Relaxed structures from a DFT study of the Σ51 (117)[1-10] symmetric tilt grain boundary in CsCl-type RuAl

They can include metastable forms and reference structures, such as a clean host or a free molecule. Learned potentials proposed many of the starting structures, and made any amorphous part.

One form of the boundary (60 Al and 60 Ru atoms), relaxed in r2SCAN:
120
Lattice="4.2186 0 0 2.1093 15.0636 0 0 0 25.4501" pbc="T T T"
Ru 5.273 11.97 0.192
Al 1.055 5.461 0.275
Ru 3.164 14.041 0.568
Al 3.164 7.532 0.74
Ru 3.164 1.022 0.911
Al 5.273 9.602 1.204
Ru 1.055 3.094 1.288
Al 3.164 11.704 1.646
Ru 3.164 5.161 1.73
Al 5.273 13.75 2.055
Ru 1.055 7.24 2.21
Al 1.055 0.71 2.386
Ru 3.164 9.31 2.636
Al 3.164 2.752 2.732
Al 1.055 4.902 3.143
Ru 5.273 11.422 3.1
Ru 3.164 13.489 3.608
Al 3.164 6.972 3.728
Ru 3.164 0.414 3.932
Ru 1.055 2.466 4.149
Al 5.273 8.957 4.089
Al 3.164 11.134 4.449
Ru 3.164 4.576 4.497
Al 5.273 13.321 5.271
Ru 1.055 6.655 5.406
Al 1.055 0.185 5.526
Ru 3.164 8.79 5.537
Al 3.164 2.228 5.647
Al 1.055 4.252 5.77
Ru 5.273 10.908 5.818
Ru 3.164 0.09 7.102
Ru 1.055 2.201 7.102
Ru 3.164 4.463 7.102
Al 3.164 6.869 7.102
Al 5.273 8.627 7.102
Al 3.164 10.627 7.102
Ru 3.164 13.035 7.102
Al 1.055 4.252 8.435
Ru 5.273 10.908 8.386
Al 3.164 2.228 8.558
Al 1.055 0.185 8.679
Ru 3.164 8.79 8.667
Ru 1.055 6.655 8.799
Al 5.273 13.321 8.933
Ru 3.164 4.576 9.708
Al 3.164 11.134 9.756
Ru 1.055 2.466 10.056
Al 5.273 8.957 10.116
Ru 3.164 0.414 10.273
Al 3.164 6.972 10.477
Ru 3.164 13.489 10.597
Al 1.055 4.902 11.062
Ru 5.273 11.422 11.104
Al 3.164 2.752 11.473
Ru 3.164 9.31 11.569
Al 1.055 0.71 11.819
Ru 1.055 7.24 11.995
Al 5.273 13.75 12.15
Ru 3.164 5.161 12.475
Al 3.164 11.704 12.558
Ru 1.055 3.094 12.917
Al 5.273 9.602 13
Ru 3.164 1.022 13.293
Al 3.164 7.532 13.465
Ru 3.164 14.041 13.636
Al 1.055 5.461 13.929
Ru 5.273 11.97 14.013
Al 3.164 3.359 14.371
Ru 3.164 9.903 14.455
Al 1.055 1.313 14.78
Ru 5.273 7.824 14.935
Al 5.273 14.354 15.111
Ru 3.164 5.754 15.361
Al 3.164 12.312 15.457
Ru 1.055 3.642 15.826
Al 5.273 10.162 15.868
Ru 3.164 1.575 16.333
Al 3.164 8.092 16.453
Ru 3.164 14.65 16.657
Al 1.055 6.107 16.814
Ru 5.273 12.597 16.874
Al 3.164 3.93 17.174
Ru 3.164 10.488 17.222
Al 1.055 1.743 17.996
Ru 5.273 8.409 18.131
Ru 3.164 6.274 18.262
Al 5.273 14.879 18.251
Al 3.164 12.835 18.372
Ru 1.055 4.156 18.544
Al 5.273 10.811 18.495
Ru 3.164 2.029 19.827
Al 3.164 4.436 19.827
Al 1.055 6.437 19.827
Al 3.164 8.194 19.827
Ru 3.164 10.6 19.827
Ru 5.273 12.862 19.827
Ru 3.164 14.974 19.827
Ru 1.055 4.156 21.111
Al 5.273 10.811 21.16
Al 3.164 12.835 21.283
Ru 3.164 6.274 21.392
Al 5.273 14.879 21.404
Ru 5.273 8.409 21.524
Al 1.055 1.743 21.659
Ru 3.164 10.488 22.433
Al 3.164 3.93 22.481
Al 1.055 6.107 22.841
Ru 5.273 12.597 22.781
Ru 3.164 14.65 22.998
Al 3.164 8.092 23.202
Ru 3.164 1.575 23.322
Ru 1.055 3.642 23.829
Al 5.273 10.162 23.787
Al 3.164 12.312 24.198
Ru 3.164 5.754 24.294
Al 5.273 14.354 24.544
Ru 5.273 7.824 24.72
Al 1.055 1.313 24.875
Ru 3.164 9.903 25.2
Al 3.164 3.359 25.284

One form of the boundary (60 Al and 60 Ru atoms), relaxed in r2SCAN:
120
Lattice="4.2186 0 0 2.1093 15.0636 0 0 0 25.4414" pbc="T T T"
Al 4.219 4.474 0.162
Ru 2.109 12.971 0.277
Al 2.109 6.51 0.543
Ru 2.109 0 0.723
Al 4.219 8.554 0.903
Ru 4.219 2.093 1.169
Al 2.109 10.589 1.285
Ru 2.109 4.168 1.634
Al 4.219 12.7 1.708
Ru 4.219 6.222 2.055
Al 2.109 14.772 2.174
Ru 2.109 8.227 2.406
Al 2.109 1.754 2.6
Ru 4.219 10.313 2.715
Al 4.219 3.903 3.067
Ru 2.109 12.421 3.138
Al 2.109 5.942 3.639
Ru 4.219 14.49 3.696
Al 4.219 7.916 3.936
Ru 4.219 1.469 4.034
Al 2.109 10.005 4.158
Ru 2.109 3.55 4.433
Al 4.219 12.137 4.47
Al 2.109 14.365 5.291
Ru 4.219 5.633 5.375
Ru 2.109 7.751 5.459
Al 2.109 1.19 5.571
Ru 4.219 9.818 5.585
Al 4.219 3.215 5.73
Ru 2.109 11.968 5.821
Ru 4.219 1.146 7.084
Ru 2.109 3.426 7.084
Al 2.109 5.858 7.084
Al 4.219 7.694 7.084
Al 2.109 9.674 7.084
Al 4.219 11.678 7.084
Ru 4.219 14.08 7.084
Ru 2.109 11.968 8.346
Al 4.219 3.215 8.438
Al 2.109 1.19 8.597
Ru 4.219 9.818 8.582
Ru 2.109 7.751 8.709
Ru 4.219 5.633 8.792
Al 2.109 14.365 8.876
Ru 2.109 3.55 9.735
Al 4.219 12.137 9.698
Al 2.109 10.005 10.01
Ru 4.219 1.469 10.133
Al 4.219 7.916 10.231
Al 2.109 5.942 10.528
Ru 4.219 14.49 10.471
Ru 2.109 12.421 11.029
Al 4.219 3.903 11.1
Ru 4.219 10.313 11.452
Al 2.109 1.754 11.567
Ru 2.109 8.227 11.761
Al 2.109 14.772 11.993
Ru 4.219 6.222 12.112
Ru 2.109 4.168 12.533
Al 4.219 12.7 12.459
Al 2.109 10.589 12.883
Ru 4.219 2.093 12.998
Al 4.219 8.554 13.264
Ru 2.109 0 13.444
Al 2.109 6.51 13.624
Ru 2.109 12.971 13.89
Al 4.219 4.474 14.005
Al 2.109 2.363 14.429
Ru 4.219 10.896 14.355
Ru 2.109 8.842 14.776
Al 4.219 0.292 14.895
Ru 4.219 6.837 15.127
Al 4.219 13.309 15.321
Ru 2.109 4.751 15.436
Al 2.109 11.161 15.788
Ru 4.219 2.643 15.859
Ru 2.109 0.574 16.417
Al 4.219 9.122 16.36
Al 2.109 7.148 16.657
Ru 2.109 13.594 16.755
Al 4.219 5.059 16.878
Al 2.109 2.926 17.19
Ru 4.219 11.513 17.153
Al 4.219 0.699 18.012
Ru 2.109 9.431 18.096
Ru 4.219 7.312 18.179
Ru 2.109 5.246 18.306
Al 4.219 13.874 18.291
Ru 4.219 3.095 18.542
Al 2.109 11.849 18.45
Ru 2.109 0.983 19.804
Al 2.109 3.386 19.804
Al 4.219 5.39 19.804
Al 2.109 7.37 19.804
Al 4.219 9.206 19.804
Ru 4.219 11.638 19.804
Ru 2.109 13.918 19.804
Ru 4.219 3.095 21.067
Al 2.109 11.849 21.158
Ru 2.109 5.246 21.303
Al 4.219 13.874 21.318
Ru 4.219 7.312 21.429
Ru 2.109 9.431 21.513
Al 4.219 0.699 21.597
Al 2.109 2.926 22.418
Ru 4.219 11.513 22.455
Al 4.219 5.059 22.73
Ru 2.109 13.594 22.854
Al 2.109 7.148 22.952
Ru 2.109 0.574 23.192
Al 4.219 9.122 23.249
Ru 4.219 2.643 23.75
Al 2.109 11.161 23.821
Ru 2.109 4.751 24.173
Al 4.219 13.309 24.288
Ru 4.219 6.837 24.482
Al 4.219 0.292 24.714
Ru 2.109 8.842 24.833
Al 2.109 2.363 25.18
Ru 4.219 10.896 25.254

One form of the boundary (118 Al and 118 Ru atoms), relaxed in r2SCAN:
236
Lattice="8.4373 0 0 2.1093 15.0636 0 0 0 25.1126" pbc="T T T"
Al 6.351 4.241 0.128
Al 2.146 4.268 0.137
Ru 4.264 12.775 0.289
Ru 8.48 12.771 0.306
Al 4.246 6.314 0.572
Al 8.458 6.309 0.577
Ru 6.364 14.842 0.698
Ru 2.144 14.851 0.696
Al 6.356 8.333 0.939
Al 2.136 8.398 1.007
Ru 2.145 1.878 1.096
Ru 6.367 1.869 1.1
Al 4.227 10.422 1.35
Al 8.479 10.404 1.346
Ru 4.24 3.974 1.605
Ru 8.465 3.965 1.583
Al 2.171 12.532 1.744
Al 6.401 12.513 1.741
Ru 2.14 6.032 2.103
Ru 6.344 6.014 2.088
Al 4.247 14.569 2.159
Al 8.476 14.556 2.175
Al 4.243 1.514 2.528
Al 8.472 1.51 2.537
Ru 8.464 8.013 2.454
Ru 4.239 8.053 2.466
Ru 6.35 10.103 2.726
Ru 2.132 10.207 2.836
Al 2.113 3.661 2.947
Al 6.36 3.671 2.938
Ru 4.259 12.255 3.202
Ru 8.577 12.221 3.262
Al 4.227 5.829 3.724
Al 8.464 5.783 3.695
Ru 6.357 14.286 3.726
Ru 2.151 14.26 3.758
Ru 2.13 1.241 3.984
Ru 6.352 1.284 3.964
Al 6.341 7.721 3.981
Al 2.131 7.785 4.022
Al 8.46 9.762 4.169
Al 4.213 9.867 4.205
Ru 4.229 3.399 4.276
Ru 8.45 3.373 4.306
Al 6.372 11.929 4.362
Al 2.448 12.071 4.895
Al 4.312 14.068 5.396
Al 8.427 14.267 5.353
Al 4.218 1.04 5.503
Al 8.453 0.994 5.52
Ru 2.129 5.465 5.52
Ru 6.323 5.477 5.53
Ru 4.225 7.646 5.548
Ru 8.454 7.559 5.547
Al 2.12 3.04 5.555
Al 6.324 3.068 5.552
Ru 6.356 9.711 5.552
Ru 2.072 9.775 5.709
Ru 8.539 11.822 5.777
Ru 4.21 3.31 6.818
Ru 8.436 3.269 6.829
Al 6.146 11.733 6.86
Ru 2.095 1.104 7.022
Ru 6.319 1.153 7.023
Al 8.356 9.6 7.039
Al 4.248 9.706 6.992
Ru 2.09 13.899 7.007
Al 2.109 7.607 7.125
Al 6.31 7.644 7.117
Ru 6.336 14.119 7.177
Al 4.207 5.741 7.33
Al 8.422 5.698 7.342
Ru 3.901 12.138 7.705
Ru 8.39 12.006 8.107
Al 2.103 3.467 8.186
Al 6.307 3.493 8.184
Ru 2.058 10.006 8.333
Al 8.42 1.272 8.465
Al 4.198 1.352 8.501
Ru 6.293 9.939 8.464
Ru 8.417 7.827 8.698
Ru 4.195 7.886 8.683
Al 4.214 14.397 8.847
Al 8.422 14.441 8.818
Ru 2.093 5.841 9.006
Ru 6.3 5.856 8.996
Al 2.088 12.325 9.412
Al 6.168 12.373 9.357
Ru 4.195 3.816 9.519
Ru 8.417 3.785 9.501
Al 4.149 10.265 9.785
Ru 2.07 1.671 9.949
Al 8.424 10.133 9.866
Ru 6.309 1.688 9.952
Al 6.301 8.135 10.214
Al 2.087 8.174 10.153
Ru 2.075 14.664 10.333
Ru 6.309 14.682 10.331
Al 4.193 6.142 10.555
Al 8.409 6.099 10.556
Ru 4.166 12.62 10.771
Ru 8.371 12.59 10.751
Al 2.078 4.067 10.971
Al 6.307 4.076 10.969
Ru 6.292 10.545 11.244
Ru 2.076 10.521 11.257
Al 4.182 1.99 11.376
Al 8.403 1.985 11.382
Ru 4.186 8.479 11.648
Ru 8.418 8.425 11.691
Al 4.192 14.979 11.804
Al 8.406 14.977 11.803
Ru 2.077 6.409 12.028
Ru 6.303 6.398 12.047
Al 2.063 12.897 12.237
Al 6.278 12.908 12.244
Ru 4.186 4.346 12.428
Ru 8.41 4.337 12.435
Al 4.196 10.823 12.684
Al 8.4 10.795 12.693
Ru 6.283 2.288 12.845
Ru 2.067 2.292 12.862
Al 6.3 8.749 13.128
Al 2.088 8.755 13.133
Ru 4.183 0.221 13.254
Ru 8.403 0.213 13.253
Al 4.191 6.731 13.495
Al 8.41 6.665 13.564
Ru 4.18 13.194 13.657
Ru 8.402 13.186 13.652
Al 6.319 4.642 13.906
Al 2.068 4.66 13.902
Ru 2.082 11.098 14.139
Ru 6.306 11.09 14.161
Al 8.375 2.531 14.301
Al 4.146 2.551 14.298
Ru 4.203 9.05 14.645
Al 2.071 0.507 14.732
Al 6.3 0.495 14.715
Ru 8.407 9.032 14.659
Ru 6.307 7.011 15.023
Ru 2.082 7.051 15.011
Al 6.303 13.549 15.084
Al 2.074 13.553 15.093
Ru 4.197 4.96 15.283
Ru 8.415 4.856 15.392
Al 4.187 11.392 15.494
Al 8.433 11.402 15.503
Ru 1.969 2.842 15.818
Ru 6.288 2.808 15.758
Ru 4.19 0.777 16.282
Ru 8.396 0.804 16.315
Al 6.32 9.235 16.28
Al 2.083 9.281 16.251
Al 4.206 7.343 16.538
Ru 4.195 13.779 16.52
Ru 8.417 13.822 16.541
Al 8.415 7.279 16.578
Al 2.087 5.302 16.726
Al 6.334 5.196 16.761
Ru 6.318 11.665 16.832
Al 4.175 3.134 16.919
Ru 2.096 11.691 16.862
Al 8.098 2.992 17.451
Al 2.119 0.796 17.909
Al 6.234 0.995 17.952
Ru 4.191 5.353 18.109
Ru 6.321 7.417 18.104
Ru 2.092 7.504 18.103
Ru 4.223 9.587 18.086
Ru 8.417 9.599 18.076
Al 4.223 11.995 18.108
Al 8.427 12.024 18.112
Al 6.329 14.024 18.059
Al 2.093 14.069 18.076
Ru 2.008 3.242 18.334
Ru 8.475 5.288 18.265
Al 4.401 3.33 19.416
Ru 2.111 11.794 19.386
Ru 6.336 11.753 19.374
Al 6.299 5.358 19.549
Ru 8.457 1.165 19.563
Al 2.19 5.464 19.595
Ru 4.227 13.91 19.579
Ru 8.452 13.96 19.579
Ru 4.211 0.945 19.733
Al 4.237 7.42 19.673
Al 8.438 7.457 19.681
Al 6.339 9.323 19.886
Al 2.125 9.366 19.898
Ru 6.645 2.925 20.261
Ru 2.156 3.057 20.663
Al 4.239 11.57 20.74
Al 8.443 11.597 20.742
Ru 8.489 5.057 20.889
Ru 4.254 5.125 21.02
Al 2.127 13.792 21.021
Al 6.349 13.711 21.058
Ru 6.352 7.178 21.239
Ru 2.13 7.237 21.255
Al 2.125 0.623 21.374
Al 6.332 0.667 21.403
Ru 4.247 9.208 21.553
Ru 8.454 9.223 21.563
Al 4.379 2.69 21.913
Al 8.459 2.739 21.968
Ru 6.351 11.247 22.075
Ru 2.13 11.279 22.057
Al 6.398 4.799 22.341
Al 2.122 4.931 22.422
Ru 4.238 13.376 22.509
Ru 8.477 13.392 22.505
Al 8.46 6.89 22.709
Al 4.245 6.928 22.77
Ru 4.237 0.382 22.887
Ru 8.472 0.399 22.889
Al 6.353 8.922 23.111
Al 2.138 8.964 23.113
Ru 6.381 2.444 23.328
Ru 2.176 2.474 23.308
Al 4.239 10.988 23.526
Al 8.469 10.997 23.528
Ru 4.255 4.518 23.8
Ru 8.47 4.543 23.814
Al 2.144 13.079 23.938
Al 6.365 13.073 23.932
Ru 2.128 6.638 24.248
Ru 6.36 6.585 24.205
Al 2.141 0.086 24.359
Al 6.355 0.084 24.361
Ru 4.244 8.665 24.603
Ru 8.47 8.654 24.584
Al 4.268 2.156 24.8
Al 8.483 2.167 24.793
Ru 2.137 10.727 24.992
Ru 6.361 10.718 24.984

One form of the boundary (58 Al and 58 Ru atoms), relaxed in r2SCAN:
116
Lattice="4.2186 0 0 2.1093 15.0636 0 0 0 24.6855" pbc="T T T"
Ru 4.219 14.956 0.301
Al 4.219 4.429 0.596
Al 2.109 6.383 0.883
Al 4.219 8.473 1.035
Ru 4.219 1.963 1.11
Al 2.109 10.551 1.229
Al 4.219 12.649 1.462
Al 2.109 14.612 1.791
Ru 2.109 3.972 2.185
Al 2.109 1.523 2.316
Ru 4.219 6.17 2.391
Ru 2.109 8.239 2.542
Ru 4.219 10.354 2.672
Ru 2.109 12.447 2.958
Ru 4.219 14.483 3.356
Ru 4.219 1.697 3.683
Al 4.219 4.127 3.835
Al 2.109 5.953 3.957
Al 4.219 8.046 4.045
Al 2.109 10.15 4.149
Al 4.219 12.252 4.368
Al 2.109 14.415 4.845
Al 2.109 1.243 5.038
Ru 2.109 3.663 5.493
Ru 4.219 5.852 5.588
Ru 2.109 7.928 5.552
Ru 4.219 10.029 5.573
Ru 2.109 12.144 5.768
Ru 4.219 1.499 6.328
Ru 4.219 14.334 6.553
Al 2.109 9.963 7.044
Al 4.219 11.965 7.04
Al 2.109 5.827 7.114
Al 4.219 7.932 7.066
Al 4.219 3.819 7.29
Al 2.109 1.663 7.81
Al 2.109 14.836 8.057
Ru 2.109 12.41 8.346
Ru 4.219 10.058 8.504
Ru 2.109 8.008 8.61
Ru 4.219 5.963 8.712
Ru 2.109 3.946 8.944
Ru 4.219 1.905 9.285
Ru 4.219 14.626 9.6
Al 4.219 12.169 9.689
Al 2.109 10.211 9.944
Al 4.219 8.163 10.142
Al 2.109 6.156 10.317
Al 4.219 4.136 10.523
Al 2.109 2.003 10.783
Ru 2.109 12.646 10.923
Al 4.219 0.094 11.093
Ru 4.219 10.437 11.437
Ru 2.109 8.408 11.674
Ru 4.219 6.364 11.859
Ru 2.109 4.296 12.035
Ru 4.219 2.26 12.304
Al 4.219 12.702 12.257
Ru 2.109 0.108 12.644
Al 2.109 10.634 12.938
Al 4.219 8.681 13.226
Al 2.109 6.591 13.378
Ru 2.109 13.101 13.453
Al 4.219 4.513 13.572
Al 2.109 2.414 13.805
Al 4.219 0.452 14.133
Ru 4.219 11.092 14.528
Ru 2.109 8.894 14.733
Al 4.219 13.541 14.659
Ru 4.219 6.824 14.885
Ru 2.109 4.709 15.015
Ru 4.219 2.617 15.3
Ru 2.109 0.581 15.699
Ru 2.109 13.366 16.026
Al 2.109 10.937 16.178
Al 4.219 9.11 16.299
Al 2.109 7.018 16.388
Al 4.219 4.914 16.492
Al 2.109 2.812 16.711
Al 4.219 0.649 17.187
Al 4.219 13.821 17.381
Ru 4.219 11.4 17.836
Ru 2.109 5.034 17.915
Ru 4.219 7.135 17.894
Ru 2.109 9.212 17.931
Ru 4.219 2.919 18.111
Ru 2.109 13.565 18.67
Ru 2.109 0.73 18.896
Al 2.109 3.099 19.383
Al 4.219 5.1 19.387
Al 2.109 7.131 19.409
Al 4.219 9.237 19.456
Al 2.109 11.245 19.632
Al 4.219 13.4 20.153
Al 4.219 0.227 20.399
Ru 4.219 2.654 20.689
Ru 2.109 5.006 20.847
Ru 4.219 7.056 20.953
Ru 2.109 9.1 21.055
Ru 4.219 11.117 21.287
Ru 2.109 13.158 21.628
Ru 2.109 0.438 21.943
Al 2.109 2.895 22.032
Al 4.219 4.852 22.287
Al 2.109 6.901 22.485
Al 4.219 8.908 22.66
Al 2.109 10.928 22.866
Al 4.219 13.06 23.126
Ru 4.219 2.418 23.266
Al 2.109 14.969 23.436
Ru 2.109 4.626 23.78
Ru 4.219 6.655 24.016
Ru 2.109 8.699 24.202
Ru 4.219 10.768 24.378
Al 2.109 2.361 24.6
Ru 2.109 12.803 24.647

One form of the boundary (118 Al and 118 Ru atoms), relaxed in r2SCAN:
236
Lattice="8.4373 0 0 -2.1093 15.0636 0 0 0 25.2012" pbc="T T T"
Ru 1.053 11.979 0.148
Ru 5.275 11.979 0.147
Al 1.055 5.45 0.284
Al 5.273 5.45 0.284
Ru -1.055 14.032 0.534
Ru 3.164 14.037 0.542
Al -1.055 7.532 0.724
Al 3.164 7.532 0.724
Ru 3.164 1.026 0.907
Ru 7.383 1.032 0.914
Al 1.055 9.613 1.165
Al 5.273 9.613 1.164
Ru 1.053 3.084 1.302
Ru 5.275 3.085 1.3
Al -1.055 11.691 1.591
Al 3.164 11.694 1.594
Ru 3.164 5.16 1.738
Ru 7.383 5.159 1.744
Al 1.053 13.754 2.02
Al 5.275 13.754 2.019
Ru 1.054 7.234 2.182
Ru 5.275 7.234 2.181
Al 1.056 0.706 2.388
Al 5.273 0.713 2.389
Ru -1.055 9.313 2.585
Ru 3.164 9.314 2.601
Al 3.165 2.788 2.751
Al 7.382 2.802 2.776
Ru 1.054 11.424 3.064
Ru 5.273 11.424 3.064
Al 1.053 4.902 3.164
Al 5.276 4.901 3.164
Al 3.164 6.963 3.627
Al 7.383 6.958 3.629
Ru -1.055 13.449 3.557
Ru 3.164 13.454 3.552
Ru 3.164 0.41 3.899
Ru 7.383 0.413 3.898
Al 1.057 8.96 4.028
Al 5.271 8.96 4.028
Ru 1.063 2.498 4.163
Ru 5.265 2.498 4.165
Al -1.054 11.079 4.409
Al 3.164 11.086 4.41
Ru 3.164 4.679 4.629
Ru 7.383 4.664 4.645
Al 1.057 13.286 5.214
Al 5.27 13.287 5.214
Ru 1.063 6.67 5.293
Ru 5.265 6.67 5.294
Al 1.054 0.14 5.437
Al 5.274 0.138 5.44
Ru 3.164 8.607 5.532
Ru -1.055 8.662 5.496
Al 3.164 2.256 5.588
Al 7.382 2.266 5.583
Al 1.081 4.299 5.795
Al 5.248 4.299 5.796
Ru 1.06 10.85 5.76
Ru 5.268 10.85 5.759
Ru 3.162 0.088 7.024
Ru 7.385 0.086 7.024
Ru 1.047 2.146 7.024
Ru 5.28 2.146 7.024
Ru 3.165 6.056 7.024
Al 7.383 6.434 7.024
Al 1.054 8.525 7.024
Al 5.274 8.526 7.024
Al -1.055 10.533 7.024
Al 3.164 10.518 7.024
Ru -1.054 12.969 7.024
Ru 3.163 12.966 7.024
Al 1.081 4.299 8.254
Al 5.248 4.299 8.253
Ru 1.06 10.85 8.289
Ru 5.268 10.85 8.29
Al 3.164 2.256 8.461
Al 7.382 2.266 8.466
Ru 3.164 8.607 8.517
Al 1.054 0.14 8.612
Al 5.274 0.138 8.609
Ru -1.055 8.662 8.553
Ru 1.063 6.67 8.756
Ru 5.265 6.67 8.755
Al 1.057 13.286 8.835
Al 5.27 13.287 8.835
Ru 3.164 4.679 9.42
Ru 7.383 4.664 9.404
Al -1.054 11.079 9.64
Al 3.164 11.086 9.639
Ru 1.063 2.498 9.886
Ru 5.265 2.498 9.884
Al 1.057 8.96 10.021
Al 5.271 8.96 10.021
Ru 3.164 0.41 10.15
Ru 7.383 0.413 10.151
Al 3.164 6.963 10.422
Al 7.383 6.958 10.42
Ru -1.055 13.449 10.492
Ru 3.164 13.454 10.497
Al 1.053 4.902 10.885
Al 5.276 4.901 10.885
Ru 1.054 11.424 10.985
Ru 5.273 11.424 10.985
Al 3.165 2.788 11.298
Al 7.382 2.802 11.273
Ru 3.164 9.314 11.448
Ru -1.055 9.313 11.464
Al 1.056 0.706 11.661
Al 5.273 0.713 11.659
Ru 1.054 7.234 11.867
Ru 5.275 7.234 11.868
Al 1.053 13.754 12.029
Al 5.275 13.754 12.03
Ru 3.164 5.16 12.311
Ru 7.383 5.159 12.305
Al -1.055 11.691 12.458
Al 3.164 11.694 12.455
Ru 1.053 3.084 12.747
Ru 5.275 3.085 12.749
Al 1.055 9.613 12.884
Al 5.273 9.613 12.885
Ru 3.164 1.026 13.142
Ru 7.383 1.032 13.135
Al -1.055 7.532 13.325
Al 3.164 7.532 13.325
Ru -1.055 14.032 13.515
Ru 3.164 14.037 13.507
Al 1.055 5.45 13.765
Al 5.273 5.45 13.765
Ru 1.053 11.979 13.901
Ru 5.275 11.979 13.902
Al 3.164 3.37 14.194
Al 7.383 3.373 14.191
Ru -1.055 9.904 14.344
Ru 3.164 9.903 14.338
Al 1.053 1.309 14.62
Al 5.275 1.31 14.62
Ru 1.053 7.83 14.782
Ru 5.274 7.83 14.782
Al 1.055 14.351 14.99
Al 5.272 14.357 14.988
Ru 3.164 5.75 15.202
Ru 7.383 5.75 15.186
Al -1.054 12.262 15.377
Al 3.163 12.276 15.351
Ru 1.055 3.64 15.665
Ru 5.274 3.64 15.665
Al 1.052 10.163 15.764
Al 5.275 10.162 15.765
Ru 3.164 1.61 16.153
Ru 7.383 1.615 16.158
Al -1.055 8.106 16.229
Al 3.164 8.1 16.227
Ru -1.055 14.651 16.499
Ru 3.164 14.654 16.499
Al 1.057 6.104 16.628
Al 5.271 6.104 16.629
Ru 1.063 12.565 16.765
Ru 5.265 12.566 16.763
Al 3.164 3.978 17.011
Al 7.382 3.984 17.01
Ru -1.055 10.4 17.245
Ru 3.164 10.384 17.23
Al 1.057 1.776 17.814
Al 5.271 1.777 17.815
Ru 1.063 8.394 17.894
Ru 5.264 8.393 17.893
Al 1.054 14.926 18.04
Al 5.274 14.924 18.037
Ru 7.383 6.402 18.096
Ru 3.164 6.457 18.133
Al -1.054 12.797 18.184
Al 3.164 12.807 18.188
Ru 1.06 4.213 18.36
Ru 5.268 4.214 18.36
Al 1.08 10.764 18.396
Al 5.247 10.765 18.396
Ru 3.165 2.098 19.625
Ru 7.382 2.094 19.625
Al 3.164 4.545 19.625
Al 7.383 4.53 19.625
Al 1.054 6.538 19.625
Al 5.274 6.538 19.625
Al -1.055 8.63 19.625
Ru 3.163 9.007 19.625
Ru 1.048 12.918 19.625
Ru 5.281 12.917 19.625
Ru -1.057 14.977 19.625
Ru 3.166 14.975 19.625
Ru 1.06 4.213 20.89
Ru 5.268 4.214 20.89
Al 1.08 10.764 20.854
Al 5.247 10.765 20.854
Ru 3.164 6.457 21.118
Al -1.054 12.797 21.066
Al 3.164 12.807 21.062
Ru 7.383 6.402 21.154
Al 1.054 14.926 21.21
Al 5.274 14.924 21.213
Al 1.057 1.776 21.436
Al 5.271 1.777 21.436
Ru 1.063 8.394 21.356
Ru 5.264 8.393 21.357
Ru -1.055 10.4 22.005
Ru 3.164 10.384 22.021
Al 3.164 3.978 22.239
Al 7.382 3.984 22.24
Ru 1.063 12.565 22.485
Ru 5.265 12.566 22.487
Al 1.057 6.104 22.622
Al 5.271 6.104 22.622
Ru -1.055 14.651 22.751
Ru 3.164 14.654 22.751
Al -1.055 8.106 23.021
Al 3.164 8.1 23.023
Ru 3.164 1.61 23.097
Ru 7.383 1.615 23.093
Al 1.052 10.163 23.486
Al 5.275 10.162 23.485
Ru 1.055 3.64 23.586
Ru 5.274 3.64 23.585
Al -1.054 12.262 23.873
Al 3.163 12.276 23.899
Ru 3.164 5.75 24.048
Ru 7.383 5.75 24.065
Al 1.055 14.351 24.26
Al 5.272 14.357 24.262
Ru 1.053 7.83 24.468
Ru 5.274 7.83 24.468
Al 1.053 1.309 24.63
Al 5.275 1.31 24.63
Ru -1.055 9.904 24.906
Ru 3.164 9.903 24.912
Al 3.164 3.37 25.056
Al 7.383 3.373 25.059
